Relaxed surfaces of SrY2Te4 (P2/m)

Miller indices refer to the conventional cell with roughly a = 7.6 Å, b = 4.5 Å, c = 8.1 Å, beta = 107.4°. A slab's termination, or an adsorbate's site, needn't be the most stable one. Unless it was free, the lattice is the bulk crystal's, which may come from another functional.

A (111) slab (4 Sr, 16 Te and 8 Y atoms), relaxed in r2SCAN+rVV10:
28
Lattice="8.7446 0 0 0.1492 9.1398 0 0 0 25.1473" pbc="T T F"
Te 4.471 8.679 7.21
Te 0.149 8.858 7.663
Sr 2.348 2.076 7.758
Te 0.113 4.624 7.828
Te 4.513 4.574 7.914
Y 6.653 6.808 7.966
Y 2.33 6.755 8.079
Sr 8.72 0.034 10.91
Te 2.27 2.383 11.047
Y 4.437 4.568 10.968
Y 8.806 4.558 10.97
Te 6.597 6.789 10.952
Te 6.574 2.444 11.087
Te 2.292 6.73 11.066
Te 4.352 0.294 14.081
Te 4.374 4.641 14.1
Te 8.814 4.58 14.06
Te 0.047 0.235 14.195
Y 2.207 2.456 14.18
Y 6.582 2.466 14.177
Sr 6.668 6.99 14.237
Y 4.314 0.269 17.068
Y 8.736 0.216 17.182
Te 2.131 2.45 17.234
Te 6.531 2.4 17.319
Sr 4.296 4.948 17.389
Te 6.644 7.306 17.485
Te 2.322 7.485 17.938

A (001) slab (4 Sr, 16 Te and 8 Y atoms), relaxed in r2SCAN+rVV10:
28
Lattice="7.5361 0 0 0 8.8713 0 0 0 30.6239" pbc="T T F"
Sr 0.016 0 8.113
Te 4.983 0 9.745
Te 1.36 2.243 9.718
Te 5.076 4.436 9.731
Te 1.36 6.628 9.718
Y 2.492 0 11.544
Y 6.321 2.281 11.487
Y 2.613 4.436 11.457
Y 6.321 6.59 11.487
Te 0.015 0 13.222
Te 0.108 4.436 13.223
Te 3.77 2.215 13.273
Te 3.77 6.656 13.273
Sr 5.073 0 15.319
Sr 5.124 4.436 15.305
Te 2.553 0 17.401
Te 6.427 2.221 17.351
Te 2.646 4.436 17.402
Te 6.427 6.651 17.351
Y 3.876 2.155 19.137
Y 0.169 4.436 19.08
Y 3.876 6.717 19.137
Y 0.048 0 19.167
Te 5.122 0 20.893
Te 1.301 2.192 20.905
Te 5.214 4.436 20.879
Te 1.301 6.679 20.905
Sr 2.645 4.436 22.511

A (110) slab (8 Sr, 32 Te and 16 Y atoms), relaxed in r2SCAN+rVV10:
56
Lattice="8.7446 0 0 -4.2015 15.4234 0 0 0 30.4928" pbc="T T F"
Te 4.552 12.075 7.515
Sr 4.427 15.384 7.908
Te 6.659 2.452 8.262
Te 0.158 10.226 8.501
Te 2.239 2.115 8.612
Y 2.343 11.924 9.581
Y 4.495 3.883 9.71
Y -1.977 11.978 9.655
Y 0.057 3.906 9.825
Te 2.311 5.917 10.435
Te 6.613 5.946 10.543
Te 0.257 13.903 10.472
Te 4.482 13.984 10.816
Sr 0.098 8.305 11.147
Sr 2.285 0.624 11.527
Te 2.449 10.525 12.266
Te -2.006 10.59 12.343
Te 4.566 2.752 12.474
Te 0.096 2.771 12.587
Y 0.252 12.508 13.343
Y 2.336 4.783 13.363
Y 6.712 4.79 13.379
Y 4.603 12.5 13.377
Te 4.559 6.684 14.321
Te 0.137 6.756 14.264
Te -1.942 14.44 14.368
Te 2.446 14.406 14.392
Sr 2.393 8.952 15.126
Sr 4.506 1.211 15.367
Te 4.639 11.147 16.125
Te 0.252 11.181 16.101
Te 6.762 3.407 16.228
Te 2.34 3.479 16.172
Y 0.187 5.373 17.114
Y 4.563 5.38 17.129
Y -1.905 13.087 17.116
Y 2.445 13.079 17.15
Te -1.942 7.393 17.906
Te 2.333 7.411 18.019
Te -4.041 14.997 18.15
Te 0.249 15.062 18.226
Sr 4.614 9.54 18.966
Sr 6.801 1.858 19.346
Te -1.784 11.603 19.676
Te 0.286 4.218 19.95
Te 2.44 11.684 20.021
Te 4.588 4.246 20.058
Y 6.842 6.257 20.668
Y 2.404 6.281 20.782
Y 4.674 13.608 20.838
Y 0.355 13.662 20.911
Te 4.661 8.048 21.881
Te 2.54 15.36 21.991
Te 0.24 7.711 22.231
Sr -1.729 10.203 22.585
Te -1.854 13.512 22.978
